Relaxed structures from a DFT study of C at the coincidence interface of Ru(0001) with Ti(0001)

They can include metastable forms and reference structures, such as a clean host or a free molecule. Learned potentials proposed many of the starting structures, and made any amorphous part.

A periodic cell (CRu96Ti52), relaxed in r2SCAN with the first 29 atoms held:
149
Lattice="10.8168 0 0 -5.4084 9.3676 0 -5.4084 3.1225 21.8611" pbc="T T T"
Ti -4.581 6.018 18.827
Ti 5.49 3.174 18.908
Ti -2.504 3.744 18.884
Ti 0.239 4.628 18.886
Ti 3.228 5.356 18.884
Ti -1.746 6.794 18.908
Ti 1.175 7.486 18.897
Ti -6.671 8.085 18.908
Ti -3.651 8.953 18.884
Ti -0.779 9.666 18.897
Ti -8.731 10.269 18.897
Ti -5.787 10.888 18.886
Ti -2.787 11.906 18.886
Ru 3.575 4.398 21.034
Ru -4.574 4.484 21.018
Ru -1.848 4.523 21.034
Ru -5.912 6.779 21.018
Ru -3.257 6.791 21.018
Ru -0.455 6.775 21.002
Ru 2.245 6.794 21.012
Ru -4.653 9.132 21.034
Ru -1.913 9.085 21.012
Ru 0.827 9.14 21.046
Ru -7.3 9.213 21.002
Ru -0.58 11.433 21.002
Ru -8.667 11.541 21.012
Ru 0.93 4.431 21.095
Ru -3.303 11.407 21.095
Ru -5.962 11.584 21.095
Ru -0.531 2.104 1.322
Ru 2.176 2.108 1.318
Ru 4.899 2.111 1.337
Ru 7.606 2.118 1.344
Ru 3.538 4.432 1.308
Ru 6.246 4.449 1.306
Ru -1.875 4.473 1.311
Ru 0.82 4.453 1.322
Ru -3.243 6.808 1.306
Ru -0.544 6.81 1.335
Ru 2.17 6.766 1.343
Ru 4.867 6.776 1.302
Ru -4.61 9.13 1.308
Ru -1.903 9.148 1.344
Ru 3.517 9.114 1.337
Ru 0.821 9.135 1.36
Ru 0.816 1.318 3.43
Ru 3.519 1.329 3.431
Ru 6.229 1.329 3.446
Ru 8.938 1.318 3.434
Ru -0.536 3.665 3.418
Ru 2.17 3.665 3.43
Ru 4.875 3.67 3.425
Ru 7.584 3.673 3.428
Ru -1.895 6.009 3.426
Ru 0.812 6.001 3.433
Ru 3.521 5.993 3.43
Ru 6.226 6.005 3.429
Ru -3.252 8.35 3.429
Ru 2.173 8.336 3.447
Ru 4.874 8.342 3.422
Ru -0.546 8.351 3.447
Ru -0.539 2.093 5.577
Ru 2.168 2.101 5.564
Ru 4.86 2.089 5.584
Ru 7.57 2.092 5.563
Ru -1.895 4.436 5.575
Ru 0.816 4.443 5.58
Ru 3.504 4.438 5.584
Ru 6.213 4.429 5.566
Ru -3.235 6.777 5.571
Ru -0.533 6.78 5.568
Ru 2.159 6.786 5.591
Ru 4.866 6.786 5.558
Ru -4.588 9.128 5.579
Ru -1.887 9.122 5.589
Ru 0.811 9.125 5.581
Ru 3.515 9.132 5.584
Ru -1.914 1.32 7.703
Ru 0.83 1.304 7.69
Ru 3.505 1.292 7.7
Ru 6.201 1.317 7.701
Ru -3.28 3.637 7.682
Ru 4.837 3.646 7.677
Ru -0.544 3.654 7.661
Ru 2.154 3.657 7.711
Ru -4.599 5.986 7.652
Ru -1.88 5.989 7.683
Ru 0.822 6.006 7.716
Ru 3.513 6.012 7.674
Ru -3.236 8.318 7.679
Ru -0.534 8.326 7.706
Ru -5.943 8.361 7.66
Ru 2.172 8.353 7.704
Ru 4.916 6.822 9.732
Ru -0.522 1.999 9.788
Ru -1.984 4.412 9.793
Ru 6.122 4.437 9.803
Ru -3.24 6.662 9.817
Ru -4.539 9.113 9.849
Ru 0.814 9.13 9.832
Ru 2.152 2.11 9.877
Ru 4.792 2.087 9.857
Ru 7.512 2.086 9.87
Ru 0.832 4.447 9.859
Ru 3.455 4.497 9.852
Ru -0.539 6.749 9.875
Ru 2.197 6.822 9.883
Ru -1.886 9.046 9.861
Ru 3.564 9.16 9.874
C -0.615 3.576 10.977
Ti -1.952 2.289 12.046
Ti 3.928 3.611 12.007
Ti -3.934 4.423 12.027
Ti 1.665 5.803 12.032
Ti 4.527 6.463 11.994
Ti -3.293 7.48 12.008
Ti -0.346 8.081 11.97
Ti 2.484 8.695 12.002
Ti -5.448 9.455 12.037
Ti -2.415 10.236 11.963
Ti 0.546 10.893 11.975
Ti -1.155 5.238 12.106
Ti 0.927 2.956 12.187
Ti 5.491 3.208 14.29
Ti -2.437 3.911 14.349
Ti 3.343 5.325 14.304
Ti -4.531 6.083 14.266
Ti -1.633 6.849 14.317
Ti 1.279 7.509 14.299
Ti -6.612 8.205 14.288
Ti -3.696 9.02 14.307
Ti -0.777 9.692 14.266
Ti 2.131 10.392 14.303
Ti 2.61 2.463 14.365
Ti 0.458 4.658 14.39
Ti -5.788 11.068 14.376
Ti 0.86 2.913 16.642
Ti 3.818 3.663 16.59
Ti -4.119 4.363 16.581
Ti -1.265 5.135 16.608
Ti 1.693 5.801 16.619
Ti -6.239 6.502 16.569
Ti -3.321 7.272 16.567
Ti -0.402 7.975 16.616
Ti 2.526 8.682 16.61
Ti -5.401 9.344 16.6
Ti -2.474 10.129 16.61
Ti 0.438 10.858 16.609
Ti -7.461 11.566 16.62

A periodic cell (CRu96Ti52), relaxed in r2SCAN with the first 29 atoms held:
149
Lattice="10.8168 0 0 -5.4084 9.3676 0 -5.4084 3.1225 21.8611" pbc="T T T"
Ti -4.581 6.018 18.827
Ti 5.49 3.174 18.908
Ti -2.504 3.744 18.884
Ti 0.239 4.628 18.886
Ti 3.228 5.356 18.884
Ti -1.746 6.794 18.908
Ti 1.175 7.486 18.897
Ti -6.671 8.085 18.908
Ti -3.651 8.953 18.884
Ti -0.779 9.666 18.897
Ti -8.731 10.269 18.897
Ti -5.787 10.888 18.886
Ti -2.787 11.906 18.886
Ru 3.575 4.398 21.034
Ru -4.574 4.484 21.018
Ru -1.848 4.523 21.034
Ru -5.912 6.779 21.018
Ru -3.257 6.791 21.018
Ru -0.455 6.775 21.002
Ru 2.245 6.794 21.012
Ru -4.653 9.132 21.034
Ru -1.913 9.085 21.012
Ru 0.827 9.14 21.046
Ru -7.3 9.213 21.002
Ru -0.58 11.433 21.002
Ru -8.667 11.541 21.012
Ru 0.93 4.431 21.095
Ru -3.303 11.407 21.095
Ru -5.962 11.584 21.095
Ru -0.52 2.091 1.321
Ru 2.186 2.092 1.319
Ru 4.908 2.095 1.339
Ru 7.617 2.101 1.347
Ru 0.83 4.436 1.317
Ru 3.549 4.415 1.306
Ru 6.259 4.431 1.305
Ru -1.864 4.454 1.308
Ru -3.232 6.79 1.308
Ru -0.534 6.793 1.336
Ru 2.179 6.751 1.343
Ru 4.878 6.759 1.305
Ru -4.6 9.114 1.307
Ru -1.894 9.133 1.346
Ru 3.527 9.096 1.339
Ru 0.829 9.118 1.36
Ru 0.836 1.295 3.429
Ru 3.535 1.305 3.436
Ru 6.249 1.305 3.446
Ru 8.958 1.29 3.424
Ru -0.514 3.636 3.431
Ru 2.185 3.635 3.429
Ru 4.896 3.64 3.427
Ru 7.606 3.643 3.431
Ru -1.873 5.978 3.422
Ru 0.828 5.969 3.435
Ru 3.539 5.965 3.426
Ru 6.246 5.972 3.431
Ru -3.231 8.32 3.425
Ru -0.531 8.321 3.449
Ru 2.189 8.307 3.444
Ru 4.893 8.309 3.424
Ru 4.887 2.045 5.591
Ru -0.507 2.058 5.583
Ru 2.184 2.055 5.592
Ru 7.596 2.052 5.578
Ru -1.86 4.393 5.574
Ru 0.834 4.394 5.592
Ru 3.532 4.396 5.572
Ru 6.25 4.382 5.569
Ru -3.203 6.734 5.574
Ru -0.509 6.739 5.586
Ru 2.19 6.741 5.584
Ru 4.901 6.734 5.558
Ru -4.556 9.088 5.557
Ru -1.867 9.079 5.586
Ru 0.833 9.087 5.56
Ru 3.545 9.079 5.57
Ru -5.875 8.274 7.649
Ru 0.843 1.25 7.718
Ru 3.528 1.246 7.707
Ru -1.867 1.266 7.658
Ru 6.233 1.264 7.714
Ru -3.216 3.58 7.696
Ru -0.514 3.6 7.718
Ru 2.188 3.608 7.695
Ru 4.87 3.6 7.671
Ru -4.549 5.922 7.663
Ru -1.84 5.932 7.688
Ru 0.86 5.951 7.697
Ru 3.558 5.96 7.666
Ru -3.205 8.263 7.678
Ru -0.51 8.282 7.704
Ru 2.178 8.294 7.674
Ru 3.601 8.947 9.725
Ru 6.199 4.312 9.787
Ru 3.495 4.443 9.817
Ru -3.172 6.602 9.847
Ru 4.998 6.71 9.783
Ru 0.819 9.06 9.831
Ru -0.461 2.038 9.852
Ru 4.816 2.034 9.855
Ru 7.559 2.024 9.884
Ru 2.156 2.063 9.875
Ru -1.887 4.301 9.889
Ru 0.828 4.37 9.877
Ru -0.463 6.699 9.852
Ru 2.248 6.784 9.857
Ru -4.517 9.03 9.854
Ru -1.876 9.008 9.857
C -7.238 10.438 10.979
Ti 3.821 3.713 12.012
Ti -4.121 4.731 12.018
Ti -1.295 5.402 11.962
Ti 1.54 5.916 11.999
Ti 4.332 6.733 12.013
Ti -3.435 7.602 11.98
Ti -0.455 8.203 11.958
Ti 2.386 8.939 12.017
Ti -2.492 10.332 11.978
Ti 0.48 11.058 12.012
Ti 0.816 3.099 12.075
Ti -5.573 9.661 12.066
Ti -2.078 2.565 12.294
Ti 2.491 2.594 14.324
Ti 5.449 3.317 14.293
Ti 0.322 4.728 14.326
Ti 3.269 5.421 14.292
Ti -4.65 6.232 14.279
Ti -1.698 6.953 14.261
Ti 1.215 7.611 14.282
Ti -6.718 8.338 14.313
Ti -3.77 9.1 14.316
Ti -0.854 9.816 14.269
Ti -2.547 4.159 14.384
Ti 2.03 10.47 14.378
Ti -5.773 11.233 14.405
Ti 3.786 3.709 16.583
Ti -4.169 4.421 16.592
Ti -1.291 5.201 16.598
Ti 1.64 5.847 16.599
Ti -6.286 6.562 16.572
Ti -3.345 7.324 16.564
Ti -0.437 8.036 16.608
Ti 2.482 8.712 16.631
Ti -5.441 9.392 16.604
Ti -2.53 10.194 16.603
Ti 0.387 10.917 16.623
Ti -7.485 11.641 16.609
Ti 0.839 2.991 16.651

A periodic cell (CRu96Ti52), relaxed in r2SCAN with the first 29 atoms held:
149
Lattice="10.8168 0 0 -5.4084 9.3676 0 -5.4084 3.1225 21.8611" pbc="T T T"
Ti -4.581 6.018 18.827
Ti 5.49 3.174 18.908
Ti -2.504 3.744 18.884
Ti 0.239 4.628 18.886
Ti 3.228 5.356 18.884
Ti -1.746 6.794 18.908
Ti 1.175 7.486 18.897
Ti -6.671 8.085 18.908
Ti -3.651 8.953 18.884
Ti -0.779 9.666 18.897
Ti -8.731 10.269 18.897
Ti -5.787 10.888 18.886
Ti -2.787 11.906 18.886
Ru 3.575 4.398 21.034
Ru -4.574 4.484 21.018
Ru -1.848 4.523 21.034
Ru -5.912 6.779 21.018
Ru -3.257 6.791 21.018
Ru -0.455 6.775 21.002
Ru 2.245 6.794 21.012
Ru -4.653 9.132 21.034
Ru -1.913 9.085 21.012
Ru 0.827 9.14 21.046
Ru -7.3 9.213 21.002
Ru -0.58 11.433 21.002
Ru -8.667 11.541 21.012
Ru 0.93 4.431 21.095
Ru -3.303 11.407 21.095
Ru -5.962 11.584 21.095
Ru -0.525 2.112 1.317
Ru 2.183 2.115 1.318
Ru 4.907 2.116 1.339
Ru 7.612 2.123 1.346
Ru 3.546 4.439 1.308
Ru -1.868 4.478 1.308
Ru 0.827 4.459 1.318
Ru 6.255 4.454 1.31
Ru -3.235 6.816 1.311
Ru -0.535 6.817 1.339
Ru 2.177 6.774 1.346
Ru 4.874 6.784 1.31
Ru -4.603 9.138 1.309
Ru 3.523 9.121 1.339
Ru -1.895 9.156 1.346
Ru 0.828 9.141 1.361
Ru 0.829 1.338 3.429
Ru 3.531 1.341 3.436
Ru 8.948 1.333 3.436
Ru -0.52 3.674 3.429
Ru 2.178 3.674 3.429
Ru 4.889 3.677 3.425
Ru 7.598 3.679 3.431
Ru -1.878 6.02 3.425
Ru 0.823 6.013 3.436
Ru 3.532 6.009 3.431
Ru 6.238 6.018 3.422
Ru -3.234 8.366 3.431
Ru 4.884 8.357 3.425
Ru 6.244 1.342 3.453
Ru -0.534 8.361 3.452
Ru 2.184 8.35 3.452
Ru -0.519 2.115 5.587
Ru 2.181 2.117 5.587
Ru 4.879 2.11 5.591
Ru 7.586 2.111 5.598
Ru -1.872 4.446 5.561
Ru 6.233 4.446 5.559
Ru 0.829 4.455 5.587
Ru 3.523 4.46 5.56
Ru -3.212 6.799 5.559
Ru -0.513 6.795 5.592
Ru 2.182 6.806 5.597
Ru 4.88 6.81 5.559
Ru -4.569 9.149 5.561
Ru -1.868 9.138 5.598
Ru 0.83 9.141 5.586
Ru 3.534 9.15 5.591
Ru -4.577 6.018 7.621
Ru -1.886 1.349 7.711
Ru 0.835 1.332 7.697
Ru 3.529 1.316 7.712
Ru 6.221 1.338 7.714
Ru -3.247 3.675 7.683
Ru -0.525 3.674 7.696
Ru 2.183 3.681 7.696
Ru 4.851 3.67 7.671
Ru -1.849 5.99 7.671
Ru 0.85 6.022 7.711
Ru 3.545 6.037 7.683
Ru -3.214 8.341 7.685
Ru -0.514 8.342 7.713
Ru -5.918 8.395 7.671
Ru 2.195 8.375 7.713
Ru 6.177 4.439 9.764
Ru -3.176 6.754 9.766
Ru 4.904 6.862 9.764
Ru 0.832 9.141 9.825
Ru -0.495 2.125 9.859
Ru 2.162 2.133 9.858
Ru 4.825 2.138 9.867
Ru 7.515 2.135 9.901
Ru -1.885 4.362 9.856
Ru 0.827 4.429 9.859
Ru 3.461 4.516 9.855
Ru -0.506 6.734 9.867
Ru 2.24 6.856 9.902
Ru -1.851 9.065 9.903
Ru -4.488 9.176 9.857
Ru 3.586 9.185 9.867
C -4.578 6.018 11.051
Ti -1.988 2.116 11.994
Ti 3.817 3.563 12.017
Ti -1.243 5.153 12.015
Ti 1.559 5.728 11.992
Ti -0.411 8.003 11.988
Ti 2.432 8.64 11.987
Ti -5.498 9.346 12.015
Ti -2.496 10.218 11.995
Ti 0.459 10.782 11.989
Ti 0.829 2.899 12.062
Ti -3.973 4.201 12.063
Ti 4.359 6.404 12.06
Ti -3.313 7.457 12.062
Ti 2.505 2.439 14.335
Ti 5.395 3.13 14.299
Ti -2.447 3.819 14.329
Ti 0.385 4.58 14.335
Ti 3.265 5.272 14.325
Ti -4.581 6.018 14.329
Ti -1.661 6.737 14.298
Ti 1.256 7.457 14.284
Ti -6.663 8.189 14.297
Ti -3.744 8.967 14.328
Ti -0.848 9.613 14.285
Ti 2.074 10.357 14.283
Ti -5.817 11.04 14.335
Ti 0.827 2.897 16.634
Ti 3.786 3.631 16.595
Ti -4.143 4.324 16.56
Ti -1.288 5.092 16.595
Ti 1.641 5.773 16.611
Ti -6.266 6.484 16.56
Ti -3.333 7.244 16.56
Ti -0.428 7.943 16.613
Ti 2.492 8.653 16.611
Ti -5.424 9.333 16.595
Ti -2.496 10.125 16.613
Ti 0.418 10.825 16.611
Ti -7.477 11.527 16.612

A periodic cell (CRu96Ti52), relaxed in r2SCAN with the first 29 atoms held:
149
Lattice="10.8168 0 0 -5.4084 9.3676 0 -5.4084 3.1225 21.8611" pbc="T T T"
Ti -4.581 6.018 18.827
Ti 5.49 3.174 18.908
Ti -2.504 3.744 18.884
Ti 0.239 4.628 18.886
Ti 3.228 5.356 18.884
Ti -1.746 6.794 18.908
Ti 1.175 7.486 18.897
Ti -6.671 8.085 18.908
Ti -3.651 8.953 18.884
Ti -0.779 9.666 18.897
Ti -8.731 10.269 18.897
Ti -5.787 10.888 18.886
Ti -2.787 11.906 18.886
Ru 3.575 4.398 21.034
Ru -4.574 4.484 21.018
Ru -1.848 4.523 21.034
Ru -5.912 6.779 21.018
Ru -3.257 6.791 21.018
Ru -0.455 6.775 21.002
Ru 2.245 6.794 21.012
Ru -4.653 9.132 21.034
Ru -1.913 9.085 21.012
Ru 0.827 9.14 21.046
Ru -7.3 9.213 21.002
Ru -0.58 11.433 21.002
Ru -8.667 11.541 21.012
Ru 0.93 4.431 21.095
Ru -3.303 11.407 21.095
Ru -5.962 11.584 21.095
Ru -0.542 2.106 1.317
Ru 2.165 2.106 1.323
Ru 4.886 2.11 1.339
Ru 7.594 2.119 1.346
Ru 3.525 4.43 1.31
Ru 6.233 4.448 1.309
Ru -1.887 4.472 1.307
Ru 0.808 4.451 1.317
Ru -3.255 6.809 1.307
Ru -0.556 6.81 1.337
Ru 2.156 6.766 1.342
Ru 4.854 6.774 1.306
Ru -4.621 9.131 1.312
Ru -1.914 9.149 1.347
Ru 3.504 9.115 1.342
Ru 0.807 9.136 1.361
Ru 0.797 1.321 3.431
Ru 3.495 1.329 3.443
Ru 8.916 1.325 3.433
Ru -0.557 3.667 3.431
Ru 2.145 3.66 3.431
Ru 4.853 3.667 3.426
Ru 7.564 3.674 3.43
Ru -1.913 6.007 3.423
Ru 0.783 5.997 3.432
Ru 3.498 5.989 3.427
Ru 6.202 6 3.43
Ru 2.145 8.34 3.445
Ru 4.853 8.34 3.417
Ru -3.27 8.353 3.434
Ru 6.21 1.332 3.454
Ru -0.568 8.351 3.451
Ru 4.83 6.777 5.545
Ru -0.559 2.1 5.569
Ru 2.128 2.091 5.602
Ru 4.83 2.091 5.592
Ru 7.54 2.101 5.59
Ru -1.921 4.438 5.586
Ru 0.782 4.439 5.589
Ru 3.471 4.426 5.583
Ru 6.178 4.427 5.576
Ru -3.268 6.778 5.555
Ru -0.57 6.779 5.587
Ru 2.123 6.786 5.56
Ru -4.615 9.129 5.572
Ru -1.922 9.12 5.598
Ru 0.778 9.13 5.585
Ru 3.478 9.141 5.567
Ru -4.635 5.985 7.647
Ru -5.989 8.358 7.611
Ru 0.774 1.286 7.72
Ru 3.462 1.293 7.722
Ru 6.172 1.324 7.719
Ru -1.935 1.351 7.683
Ru 2.113 3.637 7.718
Ru 4.794 3.644 7.689
Ru -3.313 3.662 7.69
Ru -0.586 3.655 7.698
Ru -1.93 5.991 7.689
Ru 0.776 6.006 7.697
Ru 3.444 5.99 7.65
Ru -3.276 8.311 7.695
Ru -0.576 8.33 7.715
Ru 2.125 8.362 7.687
Ru 4.794 6.768 9.662
Ru 0.727 4.427 9.841
Ru -3.302 6.64 9.848
Ru 2.106 6.816 9.842
Ru -4.613 9.06 9.849
Ru 0.781 9.138 9.844
Ru 3.457 9.188 9.794
Ru 2.079 2.047 9.949
Ru -0.545 2.123 9.862
Ru 4.765 2.081 9.854
Ru 7.487 2.124 9.876
Ru -1.957 4.384 9.851
Ru 3.381 4.497 9.887
Ru 6.034 4.453 9.853
Ru -0.58 6.731 9.893
Ru -1.937 9.039 9.864
C -6.12 8.225 11.052
Ti -1.885 2.225 11.984
Ti 1.039 3.117 12.047
Ti 4.015 3.586 12.003
Ti -3.827 4.35 12.005
Ti -1.114 5.213 12.018
Ti 1.778 5.832 12.024
Ti 4.815 6.327 12.039
Ti -3.135 7.483 12.027
Ti -0.238 8.044 11.996
Ti 2.624 8.648 12.002
Ti -2.289 10.246 11.995
Ti 0.645 10.844 11.98
Ti -5.181 9.756 12.121
Ti 2.598 2.457 14.324
Ti 5.555 3.188 14.281
Ti -2.352 3.877 14.325
Ti 0.518 4.676 14.345
Ti 3.411 5.323 14.306
Ti -4.402 6.017 14.306
Ti -1.526 6.812 14.299
Ti 1.386 7.541 14.313
Ti -6.488 8.2 14.329
Ti -3.582 8.974 14.344
Ti -0.693 9.694 14.276
Ti 2.259 10.382 14.272
Ti -5.693 11.183 14.374
Ti 0.905 2.945 16.641
Ti 3.859 3.652 16.574
Ti -4.072 4.333 16.585
Ti -1.229 5.118 16.59
Ti 1.717 5.8 16.612
Ti -6.201 6.512 16.556
Ti -3.268 7.264 16.573
Ti -0.374 7.973 16.613
Ti 2.59 8.681 16.601
Ti -5.355 9.355 16.585
Ti -2.433 10.152 16.612
Ti 0.494 10.844 16.605
Ti -7.417 11.569 16.619

A periodic cell (CRu96Ti52), relaxed in r2SCAN with the first 29 atoms held:
149
Lattice="10.8168 0 0 -5.4084 9.3676 0 -5.4084 3.1225 21.8611" pbc="T T T"
Ti -4.581 6.018 18.827
Ti 5.49 3.174 18.908
Ti -2.504 3.744 18.884
Ti 0.239 4.628 18.886
Ti 3.228 5.356 18.884
Ti -1.746 6.794 18.908
Ti 1.175 7.486 18.897
Ti -6.671 8.085 18.908
Ti -3.651 8.953 18.884
Ti -0.779 9.666 18.897
Ti -8.731 10.269 18.897
Ti -5.787 10.888 18.886
Ti -2.787 11.906 18.886
Ru 3.575 4.398 21.034
Ru -4.574 4.484 21.018
Ru -1.848 4.523 21.034
Ru -5.912 6.779 21.018
Ru -3.257 6.791 21.018
Ru -0.455 6.775 21.002
Ru 2.245 6.794 21.012
Ru -4.653 9.132 21.034
Ru -1.913 9.085 21.012
Ru 0.827 9.14 21.046
Ru -7.3 9.213 21.002
Ru -0.58 11.433 21.002
Ru -8.667 11.541 21.012
Ru 0.93 4.431 21.095
Ru -3.303 11.407 21.095
Ru -5.962 11.584 21.095
Ru -0.525 2.112 1.317
Ru 2.183 2.115 1.316
Ru 4.906 2.117 1.338
Ru 7.612 2.124 1.344
Ru 3.546 4.439 1.307
Ru -1.868 4.478 1.307
Ru 0.826 4.458 1.317
Ru 6.254 4.455 1.305
Ru -3.237 6.815 1.305
Ru -0.537 6.816 1.337
Ru 2.177 6.773 1.345
Ru 4.874 6.783 1.305
Ru -4.604 9.138 1.308
Ru 3.524 9.121 1.338
Ru -1.896 9.155 1.345
Ru 0.828 9.141 1.36
Ru 0.828 1.334 3.429
Ru 3.529 1.342 3.432
Ru 8.95 1.333 3.433
Ru -0.524 3.675 3.427
Ru 2.18 3.675 3.428
Ru 4.888 3.68 3.422
Ru 7.598 3.684 3.427
Ru -1.881 6.019 3.424
Ru 0.822 6.011 3.432
Ru 3.534 6.005 3.429
Ru 6.236 6.018 3.431
Ru 2.183 8.35 3.449
Ru -3.24 8.364 3.428
Ru 4.886 8.355 3.423
Ru 6.243 1.341 3.45
Ru -0.534 8.361 3.45
Ru -0.523 2.116 5.583
Ru 2.182 2.116 5.581
Ru 4.875 2.107 5.582
Ru 7.585 2.11 5.583
Ru -1.871 4.448 5.576
Ru 6.23 4.45 5.56
Ru 0.831 4.456 5.583
Ru 3.524 4.457 5.578
Ru -3.217 6.797 5.561
Ru -0.511 6.793 5.582
Ru 2.181 6.803 5.589
Ru 4.882 6.808 5.562
Ru -4.574 9.146 5.578
Ru -1.87 9.139 5.589
Ru 0.829 9.139 5.581
Ru 3.532 9.15 5.582
Ru -1.893 1.347 7.698
Ru 0.837 1.329 7.687
Ru 3.529 1.312 7.701
Ru 6.218 1.332 7.705
Ru -3.249 3.674 7.666
Ru -0.524 3.677 7.692
Ru 2.182 3.682 7.696
Ru 4.861 3.665 7.665
Ru -4.58 6.018 7.653
Ru -1.855 6.003 7.663
Ru 0.851 6.021 7.701
Ru 3.544 6.037 7.677
Ru -3.216 8.34 7.674
Ru -0.515 8.342 7.708
Ru -5.927 8.384 7.671
Ru 2.191 8.373 7.707
Ru -0.494 2.107 9.827
Ru 2.176 2.133 9.836
Ru 7.516 2.143 9.842
Ru -1.908 4.386 9.828
Ru 3.491 4.511 9.844
Ru 6.13 4.482 9.776
Ru -3.195 6.69 9.78
Ru 4.965 6.879 9.793
Ru 0.833 9.142 9.834
Ru -4.501 9.157 9.844
Ru 4.823 2.115 9.868
Ru 0.817 4.427 9.867
Ru -0.495 6.736 9.861
Ru 2.239 6.848 9.879
Ru -1.862 9.066 9.873
Ru 3.568 9.195 9.864
Ti -1.981 2.119 11.956
Ti 0.798 2.861 11.997
Ti 3.826 3.549 11.997
Ti -4.032 4.302 11.976
Ti -1.222 5.11 11.992
Ti 1.598 5.756 11.954
Ti 4.437 6.363 11.998
Ti -3.373 7.38 11.99
Ti -0.43 8.006 11.974
Ti 2.425 8.606 11.982
Ti -5.524 9.266 11.988
Ti -2.478 10.18 11.969
Ti 0.486 10.801 11.985
C -0.824 3.389 13.171
Ti 5.412 3.149 14.277
Ti 3.291 5.277 14.312
Ti -4.582 6.031 14.252
Ti -1.689 6.774 14.309
Ti 1.227 7.442 14.277
Ti -6.677 8.155 14.284
Ti -3.736 8.947 14.302
Ti -0.836 9.626 14.272
Ti 2.069 10.311 14.309
Ti 2.533 2.419 14.356
Ti -2.49 3.824 14.35
Ti 0.401 4.563 14.381
Ti -5.817 11.064 14.353
Ti 0.848 2.88 16.641
Ti 3.787 3.631 16.592
Ti -4.161 4.34 16.573
Ti -1.297 5.11 16.602
Ti 1.666 5.781 16.613
Ti -6.258 6.476 16.567
Ti -3.347 7.243 16.566
Ti -0.418 7.947 16.609
Ti 2.495 8.639 16.615
Ti -5.423 9.315 16.586
Ti -2.503 10.098 16.605
Ti 0.408 10.841 16.607
Ti -7.484 11.529 16.618
